Relaxed crystal structures

Ba3Cd2As2F4 (I4/mmm), relaxed in r2SCAN+rVV10:
{"group": "I4/mmm", "cell": {"a": 4.386, "c": 25.215}, "sites": [["Ba", "2a", 0, 0, 0], ["Ba", "4e", 0, 0, 0.3808], ["F", "8g", 0, 0.5, 0.06], ["As", "4e", 0, 0, 0.1828], ["Cd", "4d", 0, 0.5, 0.25]]}

Ba3Cd2Sb2F4 (I4/mmm), relaxed in r2SCAN+rVV10:
{"group": "I4/mmm", "cell": {"a": 4.52, "c": 25.748}, "sites": [["Ba", "2a", 0, 0, 0], ["Ba", "4e", 0, 0, 0.3875], ["F", "8g", 0, 0.5, 0.0569], ["Sb", "4e", 0, 0, 0.1786], ["Cd", "4d", 0, 0.5, 0.25]]}

Sr3Cd2Sb2F4 (I4/mmm), relaxed in r2SCAN+rVV10:
{"group": "I4/mmm", "cell": {"a": 4.332, "c": 24.961}, "sites": [["Sr", "2a", 0, 0, 0], ["Sr", "4e", 0, 0, 0.3928], ["F", "8g", 0, 0.5, 0.0545], ["Sb", "4e", 0, 0, 0.1731], ["Cd", "4d", 0, 0.5, 0.25]]}

Ba2CdSiF2 (P63/mmc), relaxed in r2SCAN+rVV10:
{"group": "P6_3/mmc", "cell": {"a": 4.515, "c": 16.694}, "sites": [["Ba", "4f", "1/3", "2/3", 0.105], ["F", "4f", "1/3", "2/3", 0.947], ["Cd", "2d", "1/3", "2/3", 0.75], ["Si", "2b", 0, 0, 0.25]]}

Sr2CdSiF2 (P63/mmc), relaxed in r2SCAN:
{"group": "P6_3/mmc", "cell": {"a": 4.405, "c": 15.624}, "sites": [["Sr", "4f", "1/3", "2/3", 0.1044], ["F", "4f", "1/3", "2/3", 0.9485], ["Cd", "2d", "1/3", "2/3", 0.75], ["Si", "2b", 0, 0, 0.25]]}

Sr2CaCd2Sb2F4 (I4/mmm), relaxed in r2SCAN+rVV10:
{"group": "I4/mmm", "cell": {"a": 4.267, "c": 24.867}, "sites": [["Ca", "2a", 0, 0, 0], ["Sr", "4e", 0, 0, 0.3951], ["F", "8g", 0, 0.5, 0.0515], ["Sb", "4e", 0, 0, 0.172], ["Cd", "4d", 0, 0.5, 0.25]]}

Sr5Cd3Sb3F7 (P4/nmm), relaxed in r2SCAN+rVV10:
{"group": "P4/nmm", "origin": 2, "cell": {"a": 4.312, "c": 40.373}, "sites": [["F", "2a", 0.75, 0.25, 0], ["Sr", "2c", 0.25, 0.25, 0.0344], ["F", "4f", 0.75, 0.25, 0.0681], ["Sr", "2c", 0.25, 0.25, 0.8991], ["Sb", "2c", 0.25, 0.25, 0.1418], ["Cd", "4f", 0.75, 0.25, 0.1895], ["Sb", "2c", 0.25, 0.25, 0.7628], ["Sr", "2c", 0.25, 0.25, 0.2782], ["F", "4f", 0.75, 0.25, 0.3109], ["Sr", "2c", 0.25, 0.25, 0.6552], ["F", "4f", 0.75, 0.25, 0.3786], ["Sr", "2c", 0.25, 0.25, 0.4113], ["Sb", "2c", 0.25, 0.25, 0.5477], ["Cd", "2b", 0.75, 0.25, 0.5]]}

Sr5Cd3Sb3F7 (P3), relaxed in r2SCAN+rVV10:
{"group": "P3", "cell": {"a": 8.071, "c": 14.771}, "sites": [["Sr", "1a", 0, 0, 0], ["Sr", "3d", 0.5194, -0.0023, 0.0044], ["F", "3d", 0.0705, 0.2853, 0.0842], ["F", "1c", "2/3", "1/3", -0.0157], ["F", "3d", 0.7904, 0.7087, 0.9153], ["F", "1b", "1/3", "2/3", 1.0351], ["F", "3d", 0.649, 0.0968, 0.1558], ["F", "3d", 0.5372, 0.8826, 0.8569], ["Sr", "3d", 0.3614, 0.0463, 0.2306], ["Sr", "3d", 0.323, -0.0448, 0.7739], ["Sb", "1a", 0, 0, 0.3585], ["Sb", "1b", "1/3", "2/3", 0.3555], ["Sb", "1c", "2/3", "1/3", 0.3829], ["Cd", "3d", 0.6639, -0.0099, 0.4301], ["Cd", "1a", 0, 0, 0.5626], ["Cd", "1b", "1/3", "2/3", 0.5634], ["Cd", "1c", "2/3", "1/3", 0.578], ["Sb", "3d", 0.6739, 0.0032, 0.632]]}
